Relaxed structures from a DFT study of interstitial O in a stack of amorphous Al2O3 between TiN(001) electrodes with 5.2 more O per nm²

They can include metastable forms and reference structures, such as a clean host or a free molecule. Learned potentials proposed many of the starting structures, and made any amorphous part.

A periodic cell (Al68N65O115Ti65), relaxed in r2SCAN:
313
Lattice="10.79 0 0 0 10.79 0 0.1492 -0.0123 27.499" pbc="T T T"
Ti 8.055 8.473 0.021
N 0.983 0.524 0.122
N 5.162 1.3 0.122
N 9.314 2.165 0.117
N 2.668 2.963 0.136
N 6.817 3.798 0.107
N 0.162 4.594 0.115
Ti 2.304 5.012 0.06
N 4.325 5.442 0.104
N 8.466 6.338 0.104
Ti 10.619 6.833 0.074
N 7.637 10.442 0.122
N 1.836 7.13 0.242
N 5.945 7.931 0.177
N 10.123 8.822 0.173
N 3.5 9.602 0.198
N 8.872 4.22 2.131
N 9.708 0.088 2.196
Ti 0.98 0.524 2.217
N 3.077 0.902 2.201
Ti 5.157 1.331 2.176
N 7.218 1.733 2.196
Ti 9.294 2.123 2.2
N 0.584 2.562 2.181
Ti 2.687 2.954 2.216
N 4.734 3.381 2.22
Ti 6.781 3.776 2.193
Ti 0.163 4.587 2.193
N 2.246 5.04 2.188
Ti 4.34 5.453 2.233
N 6.387 5.877 2.157
Ti 8.437 6.303 2.187
N 10.539 6.72 2.187
N 3.902 7.537 2.233
Ti 5.928 7.957 2.207
N 8.041 8.387 2.166
Ti 10.128 8.849 2.249
N 1.414 9.222 2.221
Ti 3.493 9.626 2.223
N 5.559 10.038 2.201
Ti 7.63 10.479 2.214
Ti 1.872 7.142 2.252
Ti 9.705 0.085 4.329
N 0.991 0.493 4.327
Ti 3.074 0.902 4.344
N 5.146 1.317 4.318
Ti 7.216 1.736 4.34
N 9.292 2.15 4.317
Ti 0.578 2.566 4.332
N 2.653 2.977 4.327
N 6.801 3.808 4.317
Ti 8.876 4.23 4.314
N 0.16 4.64 4.318
Ti 2.231 5.05 4.316
N 4.313 5.464 4.339
Ti 6.39 5.875 4.321
N 8.46 6.301 4.309
Ti 10.529 6.716 4.295
N 1.82 7.13 4.347
N 5.971 7.959 4.327
Ti 8.046 8.377 4.298
N 10.12 8.797 4.344
Ti 1.403 9.207 4.333
N 3.482 9.618 4.334
Ti 5.561 10.039 4.339
N 7.634 10.455 4.328
Ti 4.734 3.386 4.354
Ti 3.895 7.545 4.365
Ti 0.982 0.48 6.445
Ti 5.144 1.303 6.43
Ti 9.311 2.135 6.441
Ti 2.629 2.976 6.429
Ti 6.809 3.812 6.446
Ti 0.152 4.657 6.428
Ti 8.479 6.338 6.425
N 10.521 6.722 6.446
Ti 5.996 7.973 6.424
Ti 3.475 9.613 6.43
Ti 7.649 10.438 6.436
N 9.709 0.075 6.46
N 3.063 0.9 6.478
N 7.222 1.729 6.473
N 0.574 2.573 6.472
N 4.721 3.392 6.486
N 8.878 4.232 6.475
N 2.222 5.056 6.477
Ti 4.295 5.479 6.458
N 6.391 5.89 6.471
Ti 1.772 7.133 6.461
N 3.894 7.547 6.494
N 8.046 8.384 6.466
Ti 10.106 8.796 6.471
N 1.395 9.206 6.469
N 5.56 10.033 6.47
N 1.023 0.498 8.493
N 5.129 1.313 8.492
N 9.307 2.163 8.483
N 2.643 2.962 8.51
N 6.808 3.8 8.488
N 4.308 5.486 8.505
N 8.437 6.333 8.504
N 1.782 7.125 8.486
N 5.992 7.962 8.51
N 10.086 8.8 8.538
N 3.485 9.608 8.497
N 7.634 10.453 8.54
N 0.133 4.669 8.565
Ti 3.054 0.873 8.719
Ti 7.221 1.687 8.721
Ti 4.667 3.34 8.668
Ti 8.896 4.214 8.67
Ti 6.449 5.935 8.695
Ti 3.909 7.579 8.679
Ti 0.604 2.562 8.799
Ti 2.167 5.096 8.769
Ti 1.408 9.181 8.83
Ti 5.544 10.028 8.772
Ti 9.758 0.099 8.891
Ti 7.998 8.44 8.914
Ti 10.429 6.761 8.98
O 7.142 1.931 10.497
O 4.838 3.625 10.491
O 8.621 4.125 10.546
O 2.495 5.174 10.518
O 6.28 5.592 10.496
O 3.911 7.312 10.534
O 1.591 8.992 10.526
O 9.976 0.204 10.56
O 3.111 0.86 10.596
O 0.561 2.627 10.614
O 5.526 9.943 10.561
O 10.106 6.903 10.684
Al 4.403 5.546 10.831
O 7.86 8.522 10.783
Al 6.747 3.779 10.873
Al 9.975 3.442 11.522
Al 2.636 8.097 11.619
Al 4.369 0.079 11.752
Al 9.222 7.968 11.832
Al 2.167 1.814 11.855
Al 6.818 9.618 12.045
Al 7.279 1.475 12.324
O 2.682 3.426 12.254
Al 1.843 5 12.309
Al 10.047 0.11 12.41
O 9.03 2.273 12.449
O 3.631 9.338 12.384
O 8.219 10.683 12.352
O 6.318 3.096 12.52
O 0.103 4.566 12.461
O 1.932 6.781 12.509
O 10.396 9.127 12.473
O 5.918 0.328 12.594
O 4.493 5.269 12.557
O 0.972 0.898 12.726
Al 4.48 3.41 12.753
O 3.835 1.431 12.872
O 6.067 8.556 13.3
O 8.584 7.82 13.473
Al 4.422 8.733 13.893
Al 10.366 8.372 14.117
O 9.94 0.586 14.249
Al 9.178 2.529 14.219
O 8.861 4.311 14.313
O 1.848 4.962 14.266
O 1.414 8.642 14.291
Al 10.688 4.694 14.374
O 10.66 6.583 14.393
Al 1.876 6.867 14.417
O 3.749 7.177 14.387
Al 0.848 1.278 14.541
O 4.352 3.871 14.528
Al 4.778 5.662 14.453
O 6.496 6.123 14.537
Al 3.897 1.011 14.643
O 10.857 2.87 14.633
Al 7.164 7.899 14.643
O 2.47 2.01 14.847
O 7.826 1.616 14.896
O 3.744 10.043 14.914
Al 2.71 3.695 15.195
Al 7.775 5.206 15.37
O 7.405 9.687 15.38
Al 8.784 10.745 15.429
O 9.894 9.131 15.644
Al 2.151 9.503 15.589
O 5.047 1.495 15.843
O 1.278 0.171 15.894
Al 6.59 2.294 15.918
O 8.506 6.675 16.124
O 5.861 8.101 16.141
Al 10.407 6.564 16.246
O 1.462 6.904 16.173
O 6.932 3.964 16.274
O 10.591 4.805 16.312
O 4.372 5.622 16.478
O 2.269 3.823 16.89
Al 6.808 9.356 17.029
O 8.931 0.195 17.216
Al 5.206 6.934 17.232
O 2.526 8.974 17.23
Al 9.737 9.236 17.421
Al 0.58 3.731 17.459
O 6.717 1.912 17.633
O 0.261 1.984 17.566
Al 1.415 0.625 17.652
O 3.304 0.682 17.847
Al 4.985 1.521 17.807
Al 3.544 4.739 17.822
Al 1.636 7.452 17.823
O 10.488 7.526 17.81
O 8.428 5.017 18.034
O 8.135 8.599 17.959
Al 7.325 3.576 18.116
O 5.611 10.188 18.084
O 4.492 3.259 18.177
Al 8.177 6.753 18.151
Al 3.911 9.493 18.207
O 0.298 10.075 18.184
O 6.431 6.572 18.427
Al 9.565 1.352 18.453
O 2.274 5.912 18.471
O 4.294 7.764 18.516
O 8.863 2.885 18.723
O 0.332 4.099 19.241
Al 9.333 4.525 19.493
O 1.508 0.736 19.567
O 1.399 7.946 19.634
Al 3.211 1.068 19.718
O 6.575 3.874 19.726
O 4.301 5.34 19.697
O 5.013 1.315 19.757
O 9.145 6.421 19.769
Al 5.373 6.94 19.892
Al 0.883 9.862 19.884
O 3.676 9.993 19.909
Al 4.81 3.445 20.009
Al 2.81 6.379 20.119
Al 10.458 7.502 20.067
Al 5.655 10.349 20.181
O 9.512 1.005 20.267
O 3.016 2.793 20.283
O 6.2 8.585 20.364
O 10.027 9.224 20.366
Al 1.483 3.585 20.523
O 3.741 7.51 21.133
O 7.128 0.224 21.179
O 8.877 3.96 21.244
O 1.883 5.208 21.156
Al 8.844 10.327 21.211
O 6.496 6.226 21.281
Al 6.902 4.429 21.399
O 1.637 9.854 21.517
Al 9.645 2.257 21.604
Al 3.397 9.203 21.603
O 0.575 2.758 21.819
O 5.343 3.504 21.811
O 10.727 6.932 21.779
Al 6.922 7.868 21.785
O 4.905 10.145 21.96
O 8.424 8.713 22.201
Al 1.001 5.783 22.519
O 9.775 0.32 22.639
Al 6.04 0.471 22.637
Al 0.652 10.478 22.85
Al 9.751 7.814 22.938
O 7.274 4.623 23.21
O 4.718 1.467 23.405
O 9.076 2.548 23.355
Al 4.548 3.376 23.431
O 1.669 1.015 23.52
Al 9.005 4.39 23.514
O 6.373 7.743 23.506
O 3.055 9.464 23.509
Al 1.264 2.805 23.558
O 2.775 3.721 23.556
O 0.166 4.597 23.607
O 2.045 6.689 23.605
O 0.244 8.879 23.6
O 8.994 6.416 23.733
O 4.742 5.248 23.771
O 7.296 10.666 23.793
Al 3.334 0.411 23.933
Al 6.309 5.963 23.87
Al 8.714 0.993 24.212
Al 1.877 8.345 24.195
Al 3.218 5.651 24.469
Al 6.953 9.066 24.557
O 0.697 2.879 25.431
O 4.884 3.311 25.403
O 9.782 0.23 25.459
O 7.612 1.742 25.528
O 9.196 4.518 25.53
Al 0.316 4.76 25.473
Al 8.733 6.455 25.501
O 3.808 7.142 25.5
O 3.282 0.744 25.645
O 6.892 5.995 25.584
O 8.216 8.286 25.597
O 5.683 9.686 25.608
O 2.108 5.08 25.734
O 10.614 6.548 25.758
O 1.654 9.011 25.77
Ti 4.896 3.342 27.093
Ti 9.88 0.082 27.188
Ti 7.372 1.693 27.21
Ti 0.758 2.509 27.232
Ti 3.993 7.493 27.187
Ti 3.241 0.887 27.343
Ti 5.652 9.978 27.323
Ti 6.489 5.892 27.402
Ti 8.974 4.123 27.452
Ti 1.582 9.235 27.457

A periodic cell (Al68N65O115Ti65), relaxed in r2SCAN:
313
Lattice="10.79 0 0 0 10.79 0 0.1492 -0.0123 27.499" pbc="T T T"
Ti 2.304 5.02 0.047
N 0.99 0.531 0.119
N 5.17 1.305 0.114
N 9.313 2.175 0.122
N 2.675 2.966 0.13
N 6.814 3.82 0.095
N 0.166 4.603 0.107
N 4.318 5.474 0.055
N 8.448 6.345 0.072
Ti 10.615 6.838 0.061
N 5.943 7.937 0.128
N 7.625 10.44 0.105
N 1.834 7.141 0.22
N 10.121 8.827 0.16
N 3.513 9.588 0.169
N 8.863 4.235 2.121
N 8.03 8.396 2.147
N 9.699 0.095 2.183
Ti 0.982 0.528 2.213
N 3.076 0.908 2.189
Ti 5.155 1.331 2.158
N 7.209 1.745 2.183
Ti 9.283 2.129 2.195
N 0.58 2.572 2.171
Ti 2.687 2.968 2.207
N 4.728 3.397 2.203
Ti 6.765 3.804 2.182
Ti 0.16 4.604 2.186
N 2.243 5.054 2.175
Ti 4.339 5.479 2.214
N 6.377 5.894 2.154
Ti 8.41 6.325 2.174
N 10.53 6.73 2.174
Ti 1.867 7.157 2.24
N 3.897 7.549 2.223
Ti 5.922 7.964 2.174
Ti 10.117 8.856 2.236
N 1.41 9.23 2.209
Ti 3.501 9.627 2.193
N 5.553 10.044 2.194
Ti 7.611 10.473 2.196
Ti 9.688 0.096 4.318
N 0.978 0.506 4.318
Ti 3.065 0.913 4.335
N 5.134 1.331 4.31
Ti 7.201 1.749 4.324
N 9.278 2.164 4.312
Ti 0.566 2.581 4.323
N 2.641 2.992 4.318
Ti 4.723 3.403 4.344
N 6.786 3.824 4.312
Ti 8.86 4.245 4.3
N 0.146 4.655 4.31
Ti 2.22 5.067 4.305
N 4.301 5.481 4.326
Ti 6.374 5.893 4.325
N 8.444 6.317 4.299
Ti 10.513 6.732 4.283
N 1.807 7.145 4.336
N 5.958 7.973 4.313
Ti 8.028 8.39 4.291
N 10.105 8.811 4.332
Ti 1.393 9.22 4.323
N 3.47 9.632 4.321
Ti 5.547 10.052 4.337
N 7.619 10.468 4.318
Ti 3.885 7.562 4.358
Ti 0.958 0.499 6.434
Ti 5.131 1.325 6.427
Ti 9.285 2.153 6.438
Ti 2.612 2.995 6.421
Ti 6.79 3.822 6.446
Ti 0.134 4.676 6.419
Ti 8.459 6.355 6.421
N 10.502 6.74 6.436
Ti 5.978 7.992 6.422
Ti 3.454 9.632 6.423
Ti 7.63 10.462 6.435
N 9.688 0.093 6.453
N 3.044 0.919 6.47
N 7.202 1.748 6.461
N 0.553 2.591 6.468
N 4.701 3.411 6.482
N 8.858 4.25 6.471
N 2.202 5.076 6.47
Ti 4.275 5.498 6.455
N 6.372 5.907 6.472
Ti 1.751 7.151 6.453
N 3.874 7.566 6.489
N 8.026 8.402 6.459
Ti 10.085 8.812 6.461
N 1.376 9.224 6.46
N 5.54 10.052 6.471
N 0.992 0.519 8.489
N 5.101 1.336 8.492
N 9.285 2.183 8.487
N 2.616 2.986 8.503
N 6.784 3.816 8.498
N 4.279 5.511 8.508
N 8.415 6.357 8.505
N 1.756 7.148 8.479
N 5.968 7.988 8.515
N 10.06 8.82 8.53
N 3.456 9.631 8.497
N 7.608 10.472 8.54
N 0.108 4.692 8.564
Ti 3.022 0.894 8.712
Ti 4.634 3.357 8.666
Ti 8.878 4.233 8.676
Ti 6.426 5.954 8.693
Ti 3.882 7.605 8.674
Ti 7.195 1.711 8.785
Ti 0.58 2.582 8.787
Ti 2.135 5.122 8.769
Ti 1.38 9.202 8.827
Ti 5.514 10.056 8.756
Ti 9.733 0.118 8.889
Ti 7.966 8.467 8.919
Ti 10.396 6.795 8.989
O 7.105 1.949 10.528
O 4.77 3.653 10.495
O 8.61 4.159 10.549
O 2.443 5.215 10.524
O 6.243 5.607 10.496
O 3.866 7.345 10.536
O 1.534 9.001 10.529
O 9.932 0.205 10.563
O 3.037 0.891 10.589
O 0.562 2.661 10.623
O 5.475 10.015 10.566
O 10.072 6.968 10.697
Al 4.364 5.576 10.809
O 7.821 8.579 10.796
Al 6.723 3.788 10.862
Al 9.976 3.498 11.532
Al 2.581 8.111 11.624
Al 4.296 0.117 11.75
Al 2.068 1.869 11.824
Al 9.18 8.031 11.84
Al 6.737 9.705 11.999
O 2.616 3.467 12.283
Al 1.818 5.056 12.332
Al 9.946 0.201 12.41
O 9.064 2.301 12.432
O 3.554 9.37 12.395
O 8.133 10.743 12.38
O 6.246 3.168 12.496
O 0.088 4.615 12.509
O 4.411 5.319 12.547
Al 7.19 1.54 12.617
O 1.888 6.821 12.567
O 10.304 9.198 12.566
O 5.814 0.35 12.667
O 0.887 0.955 12.743
Al 4.422 3.441 12.703
O 3.75 1.47 12.848
O 5.995 8.559 13.214
O 8.584 7.736 13.493
Al 4.365 8.758 13.885
Al 9.139 2.595 14.2
Al 10.328 8.305 14.156
O 9.819 0.703 14.284
O 8.874 4.385 14.33
O 1.847 5.004 14.348
O 1.364 8.619 14.32
Al 4.753 5.679 14.401
O 3.714 7.201 14.446
Al 0.794 1.347 14.537
O 7.542 1.88 14.519
O 4.36 3.883 14.5
Al 10.683 4.733 14.46
O 6.477 6.135 14.482
Al 1.844 6.879 14.536
Al 7.082 7.926 14.524
Al 3.868 1.029 14.61
O 10.681 6.581 14.583
O 10.815 2.924 14.692
O 2.437 2.019 14.858
O 3.682 10.053 14.948
Al 2.73 3.694 15.19
O 7.398 9.716 15.206
Al 7.779 5.293 15.346
Al 8.878 10.583 15.41
Al 2.045 9.549 15.578
O 9.882 9.062 15.715
O 1.138 0.19 15.825
O 5.019 1.56 15.787
Al 6.525 2.448 15.826
O 5.875 8.11 16.026
O 8.497 6.598 16.281
O 7.026 4.079 16.353
O 1.428 7.072 16.406
O 10.621 4.805 16.457
O 4.401 5.59 16.463
Al 10.383 6.558 16.489
O 2.318 3.82 16.889
Al 6.749 9.456 16.851
O 8.799 0.213 17.103
Al 5.185 6.976 17.15
O 2.249 9.386 17.34
O 6.735 1.972 17.51
Al 0.647 3.633 17.469
Al 9.566 9.217 17.493
Al 1.441 0.475 17.616
O 0.371 1.907 17.556
Al 5.053 1.497 17.749
O 3.354 0.762 17.813
Al 3.612 4.671 17.797
O 7.921 8.706 17.909
O 5.565 10.278 17.859
Al 2.142 7.525 17.953
O 3.967 7.881 18.041
Al 3.882 9.684 18.047
Al 7.382 3.583 18.109
O 10.055 7.457 18.088
O 4.546 3.236 18.207
Al 8.097 6.886 18.344
O 10.754 10.247 18.301
Al 9.68 1.174 18.397
O 8.961 2.784 18.421
O 6.276 6.616 18.468
O 8.495 5.144 18.557
O 2.421 5.842 18.591
O 0.434 3.924 19.296
O 1.602 0.623 19.5
Al 9.45 4.068 19.508
O 1.303 8.053 19.489
Al 3.293 0.999 19.69
O 5.103 1.264 19.718
O 6.667 3.703 19.747
O 3.797 9.933 19.824
O 4.433 5.201 19.881
Al 0.91 9.83 19.893
Al 4.917 3.277 20.041
Al 10.31 7.602 19.979
Al 5.421 6.786 20.093
O 8.56 7.225 20.148
Al 5.685 10.265 20.221
O 9.515 1.063 20.282
O 3.107 2.67 20.35
Al 2.932 6.067 20.267
O 6.165 8.488 20.396
Al 1.559 3.403 20.596
O 10.131 9.302 20.553
O 3.767 7.439 20.997
O 7.164 0.152 21.164
O 8.967 3.788 21.211
O 1.917 5.024 21.244
Al 8.904 10.363 21.29
Al 7.021 4.265 21.411
O 6.524 6.069 21.402
Al 7.376 7.711 21.468
O 1.769 9.85 21.494
O 10.713 6.829 21.622
Al 3.463 9.157 21.563
Al 9.751 2.131 21.736
O 0.669 2.64 21.911
O 5.478 3.326 21.857
O 4.89 10.207 21.927
O 8.527 8.799 22.369
Al 0.94 5.717 22.487
Al 6.079 0.487 22.614
O 9.901 0.349 22.662
Al 9.884 7.799 22.888
Al 0.767 10.389 22.86
O 7.37 4.548 23.206
O 6.501 7.721 23.32
O 9.128 2.521 23.427
O 4.783 1.416 23.477
Al 4.649 3.301 23.48
O 2.069 6.583 23.509
O 3.174 9.357 23.496
O 1.769 0.922 23.567
Al 1.359 2.706 23.642
O 2.857 3.658 23.614
Al 9.058 4.335 23.639
O 0.189 4.545 23.624
Al 6.353 5.979 23.603
O 0.417 8.77 23.559
O 4.789 5.215 23.713
O 9.099 6.397 23.683
O 7.348 10.721 23.761
Al 3.433 0.303 23.943
Al 8.727 1 24.281
Al 2.084 8.203 24.271
Al 3.212 5.495 24.369
Al 7.076 9.022 24.355
O 0.728 2.849 25.45
O 4.928 3.315 25.414
Al 8.759 6.472 25.439
O 3.641 7.201 25.397
O 9.793 0.207 25.483
O 9.216 4.52 25.531
Al 0.338 4.743 25.488
O 6.896 6.011 25.473
O 8.261 8.283 25.549
O 5.789 9.623 25.502
O 7.613 1.754 25.552
O 3.352 0.683 25.653
O 2.126 5.061 25.718
O 10.639 6.539 25.75
O 1.659 9.052 25.742
Ti 4.903 3.357 27.106
Ti 3.952 7.493 27.108
Ti 9.877 0.084 27.214
Ti 7.366 1.701 27.233
Ti 5.674 9.95 27.2
Ti 3.261 0.886 27.34
Ti 0.762 2.502 27.267
Ti 6.5 5.914 27.257
Ti 1.572 9.248 27.428
Ti 8.969 4.139 27.478
Ti 8.205 8.46 27.46

A periodic cell (Al68N65O115Ti65), relaxed in r2SCAN:
313
Lattice="10.79 0 0 0 10.79 0 0.1492 -0.0123 27.499" pbc="T T T"
Ti 8.069 8.472 0.023
N 0.979 0.522 0.119
N 5.166 1.303 0.127
N 9.315 2.158 0.124
N 2.673 2.963 0.143
N 6.823 3.796 0.127
N 0.18 4.596 0.14
Ti 2.307 5.011 0.068
N 4.33 5.443 0.116
N 8.482 6.344 0.132
Ti 10.623 6.824 0.068
N 7.652 10.452 0.122
N 1.837 7.141 0.247
N 5.954 7.945 0.207
N 10.127 8.826 0.17
N 3.498 9.608 0.203
N 9.718 0.091 2.212
Ti 0.983 0.522 2.216
N 3.084 0.906 2.208
Ti 5.168 1.335 2.183
N 7.228 1.736 2.207
Ti 9.303 2.123 2.208
N 0.593 2.562 2.199
Ti 2.696 2.952 2.222
N 4.743 3.384 2.23
Ti 6.795 3.775 2.204
N 8.884 4.223 2.158
Ti 0.174 4.59 2.204
N 2.255 5.043 2.195
Ti 4.344 5.449 2.245
N 6.398 5.882 2.175
Ti 8.458 6.306 2.201
N 10.549 6.723 2.197
N 3.91 7.544 2.231
Ti 5.944 7.97 2.225
N 8.054 8.393 2.179
N 1.421 9.227 2.222
Ti 3.493 9.639 2.234
N 5.57 10.046 2.21
Ti 7.647 10.488 2.22
Ti 1.869 7.15 2.26
Ti 10.137 8.855 2.252
Ti 9.719 0.087 4.343
N 1.005 0.496 4.333
N 5.159 1.322 4.326
N 9.305 2.154 4.325
N 2.667 2.981 4.335
N 6.814 3.812 4.327
Ti 8.891 4.234 4.333
N 0.174 4.646 4.329
Ti 2.245 5.056 4.323
N 4.325 5.47 4.348
Ti 6.404 5.882 4.328
N 8.474 6.307 4.321
Ti 10.543 6.72 4.308
N 5.984 7.966 4.34
Ti 8.06 8.384 4.312
Ti 1.415 9.212 4.341
N 3.494 9.623 4.343
Ti 5.573 10.043 4.344
N 7.648 10.459 4.336
Ti 3.087 0.906 4.353
Ti 7.23 1.74 4.352
Ti 0.592 2.569 4.355
Ti 4.746 3.39 4.362
N 1.833 7.136 4.357
Ti 3.906 7.552 4.367
N 10.134 8.802 4.351
Ti 5.16 1.304 6.438
Ti 9.322 2.138 6.444
Ti 2.656 2.984 6.438
Ti 0.171 4.675 6.438
Ti 8.495 6.345 6.434
Ti 6.008 7.977 6.436
Ti 3.492 9.618 6.442
Ti 7.664 10.438 6.445
N 9.727 0.078 6.47
Ti 1.004 0.477 6.452
N 3.081 0.905 6.492
N 7.238 1.734 6.482
N 0.593 2.578 6.495
N 4.739 3.398 6.49
Ti 6.822 3.825 6.453
N 8.895 4.239 6.485
N 2.24 5.063 6.487
Ti 4.31 5.488 6.466
N 6.407 5.897 6.48
N 10.54 6.729 6.458
Ti 1.794 7.139 6.471
N 3.91 7.553 6.503
N 8.062 8.389 6.481
Ti 10.125 8.798 6.482
N 1.413 9.209 6.48
N 5.575 10.037 6.473
N 1.049 0.504 8.504
N 5.147 1.317 8.5
N 9.328 2.165 8.487
N 2.666 2.969 8.518
N 6.83 3.817 8.489
N 4.326 5.497 8.51
N 8.455 6.34 8.515
N 1.807 7.127 8.504
N 6.01 7.964 8.519
N 10.108 8.801 8.546
N 3.5 9.617 8.508
N 0.154 4.678 8.572
N 7.655 10.457 8.553
Ti 3.081 0.883 8.74
Ti 7.25 1.691 8.7
Ti 0.613 2.571 8.706
Ti 4.694 3.347 8.677
Ti 8.911 4.229 8.669
Ti 6.465 5.941 8.71
Ti 3.929 7.576 8.709
Ti 2.194 5.099 8.792
Ti 1.435 9.185 8.844
Ti 5.554 10.031 8.798
Ti 9.784 0.099 8.898
Ti 8.021 8.441 8.911
Ti 10.453 6.764 8.991
O 7.2 1.961 10.473
O 4.879 3.628 10.482
O 2.538 5.158 10.542
O 6.296 5.605 10.52
O 1.627 8.996 10.539
O 10.033 0.179 10.565
O 3.148 0.934 10.648
O 0.579 2.633 10.597
O 8.654 4.149 10.552
O 3.943 7.309 10.566
O 5.498 9.915 10.556
O 10.129 6.897 10.695
O 7.895 8.519 10.793
Al 6.775 3.794 10.885
Al 4.433 5.528 10.873
Al 10.012 3.481 11.52
Al 1.964 1.913 11.638
Al 2.678 8.122 11.645
Al 4.372 0.17 11.843
Al 9.248 7.948 11.858
Al 6.856 9.63 11.993
Al 7.362 1.487 12.254
O 2.705 3.347 12.271
Al 10.109 0.066 12.413
O 9.098 2.272 12.442
Al 1.958 4.987 12.354
O 3.622 9.403 12.427
O 8.289 10.672 12.353
O 6.019 0.348 12.471
O 6.389 3.107 12.524
O 0.188 4.575 12.454
O 1.995 6.794 12.543
O 10.446 9.084 12.502
O 4.46 5.207 12.597
O 1.044 0.871 12.682
Al 4.506 3.307 12.839
O 4.088 1.482 13.071
O 6.053 8.6 13.253
O 8.605 7.789 13.5
Al 4.423 8.783 13.912
O 10.035 0.553 14.24
Al 9.314 2.485 14.208
Al 10.42 8.361 14.157
O 8.946 4.266 14.299
O 1.928 4.95 14.291
Al 10.775 4.681 14.354
O 10.724 6.581 14.404
Al 1.955 6.889 14.442
O 3.818 7.198 14.396
O 1.469 8.679 14.377
Al 0.975 1.26 14.478
Al 4.799 5.634 14.477
O 6.532 6.156 14.506
O 0.209 2.853 14.559
O 4.373 3.837 14.591
Al 7.125 7.969 14.571
Al 4.097 1.069 14.826
O 8.041 1.63 15.05
O 2.58 1.949 14.952
O 3.816 10.084 15.007
Al 2.725 3.657 15.268
Al 7.819 5.197 15.271
O 7.45 9.687 15.297
Al 8.857 10.709 15.439
O 9.91 9.116 15.677
Al 2.197 9.564 15.682
O 1.231 0.213 15.943
O 5.372 1.477 15.992
Al 6.87 2.358 16.064
O 6.869 4.072 16.231
O 8.653 6.443 16.233
O 1.559 6.854 16.179
O 5.985 8.106 16.151
O 10.714 4.748 16.267
Al 10.535 6.493 16.255
O 4.378 5.609 16.451
O 2.299 3.648 17.012
Al 6.991 9.39 17.032
Al 5.298 6.895 17.172
O 8.703 -0.004 17.294
O 2.589 8.932 17.27
O 10.514 2.051 17.526
Al 0.52 3.711 17.518
Al 9.71 9.079 17.462
Al 0.932 0.715 17.6
O 3.6 0.65 17.77
O 7.177 2.071 17.834
Al 3.618 4.681 17.838
Al 1.709 7.403 17.846
O 10.593 7.473 17.783
Al 5.285 1.426 17.899
O 8.134 8.36 17.938
O 4.911 3.36 18.119
Al 8.275 6.494 18.077
Al 4.003 9.56 18.135
O 5.815 10.255 18.136
Al 6.786 4.094 18.154
O 8.508 4.603 18.16
O 0.247 9.978 18.17
O 6.476 6.114 18.269
O 2.382 5.836 18.403
Al 8.934 1.52 18.501
O 4.533 7.816 18.456
O 1.47 0.943 19.297
O 0.324 4.106 19.256
Al 3.228 1.076 19.498
O 9.207 6.352 19.637
O 4.309 5.31 19.713
O 1.478 7.626 19.688
O 5.078 1.353 19.783
Al 9.281 4.486 19.759
O 3.706 10.035 19.849
O 8.996 2.704 19.899
O 6.583 3.903 19.915
Al 5.301 6.926 19.927
Al 0.424 10.303 19.895
Al 10.554 7.372 20.045
O 9.635 0.52 20.057
O 3.056 2.814 20.081
Al 4.844 3.415 20.125
Al 2.745 6.315 20.112
Al 5.678 10.296 20.177
O 6.247 8.534 20.325
O 10.002 8.997 20.423
Al 1.485 3.511 20.479
O 3.741 7.519 21.051
O 7.138 0.18 21.155
O 1.927 5.099 21.189
Al 8.757 10.094 21.184
O 6.356 6.249 21.341
O 1.518 10.049 21.319
Al 9.639 1.982 21.406
O 8.749 4.564 21.51
Al 3.311 9.232 21.466
Al 6.844 4.514 21.554
O 0.525 2.639 21.72
O 10.72 6.788 21.778
O 5.274 3.518 21.911
Al 6.774 7.864 21.858
O 4.925 10.03 21.927
O 8.326 8.63 22.253
O 9.715 0.282 22.501
Al 1.039 5.697 22.537
Al 5.989 0.421 22.625
Al 0.595 10.448 22.782
Al 9.711 7.713 22.859
O 9.007 2.522 23.161
Al 8.941 4.433 23.276
O 4.654 1.386 23.378
O 7.143 4.601 23.386
O 2.889 9.506 23.357
Al 1.146 2.748 23.502
Al 4.453 3.342 23.493
O 2.703 3.485 23.479
O 0.168 8.851 23.496
O 1.514 0.962 23.565
O 0.159 4.521 23.596
O 2.017 6.714 23.62
O 6.295 7.722 23.592
O 8.979 6.375 23.753
O 7.27 10.659 23.774
Al 3.215 0.434 23.907
O 4.618 5.251 23.873
Al 6.205 5.944 23.997
Al 8.655 1.037 24.147
Al 1.771 8.383 24.138
Al 3.225 5.889 24.616
Al 6.959 9.062 24.574
O 9.743 0.255 25.399
O 4.864 3.259 25.416
Al 0.309 4.731 25.449
O 7.609 1.773 25.508
O 0.665 2.862 25.462
Al 8.725 6.42 25.507
O 3.249 0.71 25.633
O 9.203 4.509 25.61
O 3.835 7.283 25.569
O 8.218 8.272 25.612
O 5.709 9.71 25.633
O 2.117 5.078 25.722
O 6.876 6.009 25.658
O 1.609 9.031 25.728
O 10.621 6.529 25.757
Ti 9.871 0.092 27.128
Ti 4.896 3.332 27.103
Ti 7.382 1.707 27.195
Ti 0.758 2.512 27.241
Ti 3.242 0.878 27.33
Ti 4.01 7.533 27.291
Ti 5.672 9.993 27.34
Ti 8.986 4.129 27.444
Ti 1.574 9.233 27.429
Ti 6.487 5.891 27.462
